Relaxed structures from a DFT study of NbCp(CO)4 adsorbed on Si-terminated NbSi2(10-12) precovered with 15.6 Nb per nm²

They can include metastable forms and reference structures, such as a clean host or a free molecule. Learned potentials proposed many of the starting structures, and made any amorphous part.

A slab (Nb68Si80), relaxed in rev-vdW-DF2 with the first 60 atoms held:
148
Lattice="14.3393 0 0 -1.4309 14.2677 0 0 0 30" pbc="T T F"
Si 10.837 1.617 6
Si 6.56 2.243 6.037
Si -0.275 5.184 6
Si 9.787 5.81 6.037
Si 2.952 8.751 6
Si 13.014 9.377 6.037
Si 6.179 12.318 6
Si 1.902 12.944 6.037
Si 13.782 0.504 6.487
Si 2.67 4.071 6.487
Si 5.897 7.638 6.487
Si 9.124 11.205 6.487
Nb 8.364 0.541 6.881
Si 4.105 1.081 6.863
Nb 11.592 4.108 6.881
Si 7.332 4.648 6.863
Nb 0.479 7.675 6.881
Si 10.559 8.215 6.863
Nb 3.706 11.241 6.881
Si -0.553 11.782 6.863
Nb 0.284 2.986 7.313
Nb 3.511 6.553 7.313
Nb 6.738 10.12 7.313
Nb 9.965 13.687 7.313
Nb 1.702 0.082 7.744
Nb 4.929 3.648 7.744
Nb 8.156 7.215 7.744
Nb 11.384 10.782 7.744
Si 9.119 3.031 7.763
Si 12.346 6.598 7.763
Si 1.234 10.165 7.763
Si 4.461 13.732 7.763
Si 12.238 1.901 8.138
Si 1.126 5.468 8.138
Si 4.353 9.035 8.138
Si 7.58 12.602 8.138
Si 6.803 2.023 8.588
Si 2.526 2.649 8.626
Si 10.03 5.59 8.588
Si 5.753 6.216 8.626
Si 13.257 9.157 8.588
Si 8.981 9.783 8.626
Si 2.145 12.724 8.588
Si 12.208 13.35 8.626
Si 9.748 0.911 9.076
Si 12.975 4.478 9.076
Si 1.863 8.045 9.076
Si 5.09 11.611 9.076
Nb 4.331 0.947 9.47
Si 0.071 1.487 9.451
Nb 7.558 4.514 9.47
Si 3.298 5.054 9.451
Nb 10.785 8.081 9.47
Si 6.525 8.621 9.451
Nb -0.327 11.648 9.47
Si 9.753 12.188 9.451
Nb 10.589 3.393 9.901
Nb -0.523 6.959 9.901
Nb 2.704 10.526 9.901
Nb 5.931 14.093 9.901
Nb 11.981 0.473 10.291
Nb 0.892 4.04 10.331
Si 5.088 3.429 10.403
Si 8.306 7.01 10.371
Nb 4.133 7.6 10.352
Si 11.512 10.546 10.361
Nb 7.352 11.179 10.368
Si 0.446 14.118 10.361
Si 8.164 2.314 10.713
Si 11.434 5.866 10.729
Si 0.315 9.409 10.73
Si 3.525 13.012 10.729
Si 12.86 3.023 11.114
Si 12.461 13.12 11.112
Si 2.764 2.407 11.199
Si 6.007 5.982 11.23
Si 1.73 6.589 11.167
Si 4.981 10.123 11.217
Si 8.218 13.707 11.216
Si 9.261 9.586 11.271
Si 9.017 4.831 11.582
Si 5.689 1.285 11.701
Si 12.217 8.38 11.666
Si 1.031 12.008 11.652
Nb 0.288 1.317 11.953
Si 10.28 1.967 11.991
Si 13.591 5.487 12.02
Si 2.445 9.012 12.04
Nb 3.447 4.871 12.053
Si 5.66 12.623 12.054
Nb 6.808 8.502 12.19
Nb 10.071 12.081 12.212
Nb 13.039 10.88 12.408
Nb 3.33 0.224 12.53
Nb 6.623 3.772 12.544
Nb 9.824 7.288 12.495
Si 12.189 0.571 12.811
Nb 8.014 0.863 12.829
Nb 11.365 4.32 12.845
Nb 3.308 11.481 12.785
Si 0.908 3.81 12.93
Nb 0.19 7.87 12.871
Si 4.211 7.395 12.974
Si 7.582 11.09 12.965
Si 6.999 6.216 13.497
Si 12.799 13.334 13.546
Si 3.38 2.614 13.738
Si 9.891 9.742 13.759
Si 8.372 13.659 13.833
Si 4.965 9.932 13.881
Nb 9.059 4.653 14.142
Si 13.115 2.693 14.221
Si 2.019 6.366 14.287
Nb 12.111 8.384 14.307
Nb 0.864 12.278 14.315
Nb 5.649 1.515 14.412
Si 3.331 13.387 14.376
Nb 0.982 1.255 14.521
Nb 10.446 1.952 14.532
Nb 4.53 5.05 14.457
Si -0.078 9.838 14.508
Nb 13.648 5.576 14.565
Nb 2.514 9.106 14.604
Nb 5.846 12.542 14.607
Si 10.958 6.202 14.683
Si 7.876 2.574 14.778
Nb 11.945 11.26 14.902
Nb 8.614 7.59 15.022
Nb 5.582 7.716 15.118
Nb 10.642 13.942 15.12
Nb 7.099 9.907 15.169
Nb 8.993 11.704 15.209
Nb 1.791 3.958 15.264
Nb 3.091 0.509 15.786
Nb 6.883 4.815 15.771
Nb 8.432 0.377 15.94
Nb 3.499 11.324 15.883
Nb 11.649 4.083 15.97
Nb 0.39 7.74 15.995
Nb -0.865 13.247 16.136
Nb 4.308 2.945 16.308
Nb 0.934 10.838 16.594
Nb 4.161 14.02 16.689
Nb 9.39 5.729 16.843
Nb 12.257 6.753 16.754
Nb 12.849 9.486 16.767
Nb 9.282 3.168 16.861
Nb 6.666 2.231 17.128
